Relaxed crystal structures

Ca8Zn4Ge5Si3O28 (P1), relaxed in r2SCAN+rVV10:
{"group": "P1", "cell": {"a": 7.857, "b": 8.989, "c": 9.368, "alpha": 66.3, "beta": 89.84, "gamma": 89.98}, "sites": [["Ca", "1a", 0, 0, 0], ["Ca", "1a", 0.0619, 0.5047, 0.4973], ["Ca", "1a", 0.2091, 0.2513, 0.2712], ["Ca", "1a", 0.3574, 0.6591, 0.6801], ["Ca", "1a", 0.5008, 0.4107, 0.4452], ["Ca", "1a", 0.5597, 0.9101, 0.9467], ["Ca", "1a", 0.7087, 0.1588, 0.1793], ["Ca", "1a", 0.8554, 0.7595, 0.7633], ["Zn", "1a", 0.194, 0.6301, 0.0839], ["Zn", "1a", 0.373, 0.2827, 0.863], ["Zn", "1a", 0.6919, 0.7841, 0.3647], ["Zn", "1a", 0.8704, 0.1308, 0.5818], ["Ge", "1a", 0.0469, 0.4283, 0.8962], ["Ge", "1a", 0.2325, 0.084, 0.6794], ["Ge", "1a", 0.33, 0.8302, 0.2683], ["Ge", "1a", 0.7311, 0.33, 0.7653], ["Ge", "1a", 0.8281, 0.5843, 0.1786], ["Si", "1a", 0.0122, 0.928, 0.3917], ["Si", "1a", 0.5126, 0.4844, 0.0545], ["Si", "1a", 0.5489, 0.9857, 0.5543], ["O", "1a", 0.0073, 0.7594, 0.5429], ["O", "1a", 0.0267, 0.4964, 0.245], ["O", "1a", 0.0335, -0.0022, 0.7468], ["O", "1a", 0.0474, 0.2472, 0.0582], ["O", "1a", 0.109, 0.6143, 0.8991], ["O", "1a", 0.1796, 0.4203, 0.7487], ["O", "1a", 0.2095, 0.9704, 0.32], ["O", "1a", 0.2242, 0.8274, 0.1061], ["O", "1a", 0.2335, 0.269, 0.5178], ["O", "1a", 0.3303, 0.6441, 0.4283], ["O", "1a", 0.3362, 0.0847, 0.8436], ["O", "1a", 0.353, 0.9423, 0.6292], ["O", "1a", 0.388, 0.4906, 0.1923], ["O", "1a", 0.4573, 0.3166, 0.0391], ["O", "1a", 0.5085, 0.653, 0.9036], ["O", "1a", 0.5284, 0.9173, 0.1992], ["O", "1a", 0.5328, 0.4144, 0.6951], ["O", "1a", 0.552, 0.1529, 0.4015], ["O", "1a", 0.6044, 0.817, 0.5409], ["O", "1a", 0.6724, 0.995, 0.6909], ["O", "1a", 0.7081, 0.4415, 0.1298], ["O", "1a", 0.7244, 0.5865, 0.3426], ["O", "1a", 0.7332, 0.1448, 0.9271], ["O", "1a", 0.8266, 0.7698, 0.0177], ["O", "1a", 0.838, 0.4783, 0.8153], ["O", "1a", 0.8418, 0.3279, 0.6046], ["O", "1a", 0.8887, 0.9204, 0.2545], ["O", "1a", 0.9574, 0.0958, 0.4072]]}

NaBaScSi2O7 (P21/m), relaxed in r2SCAN+rVV10:
{"group": "P2_1/m", "cell": {"a": 6.808, "b": 5.624, "c": 8.785, "beta": 109.48}, "sites": [["Na", "2e", 0.2301, 0.25, 0.0027], ["Ba", "2e", 0.2062, 0.25, 0.5344], ["Sc", "2e", 0.8015, 0.25, 0.733], ["Si", "2e", 0.5515, 0.25, 0.3188], ["Si", "2e", 0.8573, 0.25, 0.1558], ["O", "2e", 0.6097, 0.25, 0.149], ["O", "2e", 0.7643, 0.25, 0.4744], ["O", "2e", 0.8663, 0.25, 0.9755], ["O", "4f", 0.0381, 0.5086, 0.7484], ["O", "4f", 0.4174, 0.0137, 0.3152]]}

Li2Si3O7 (Pbcm), relaxed in r2SCAN+rVV10:
{"group": "Pbcm", "cell": {"a": 5.951, "b": 4.848, "c": 19.627}, "sites": [["Li", "8e", 0.1448, 0.0596, 0.0437], ["Si", "4d", 0.1515, 0.5862, 0.25], ["Si", "8e", 0.3533, 0.5563, 0.1038], ["O", "4d", 0.079, 0.9077, 0.25], ["O", "8e", 0.1596, 0.0459, 0.5551], ["O", "8e", 0.3001, 0.5157, 0.184], ["O", "8e", 0.4104, 0.6153, 0.5897]]}

Lu2Be2SiO7 (P-421m), relaxed in r2SCAN+rVV10:
{"group": "P-42_1m", "cell": {"a": 7.182, "c": 4.69}, "sites": [["Lu", "4e", 0.1579, 0.6579, 0.4913], ["Be", "4e", 0.3619, 0.8619, 0.0431], ["Si", "2a", 0, 0, 0], ["O", "2c", 0, 0.5, 0.8143], ["O", "4e", 0.3578, 0.8578, 0.7073], ["O", "8f", 0.0836, 0.1616, 0.7948]]}
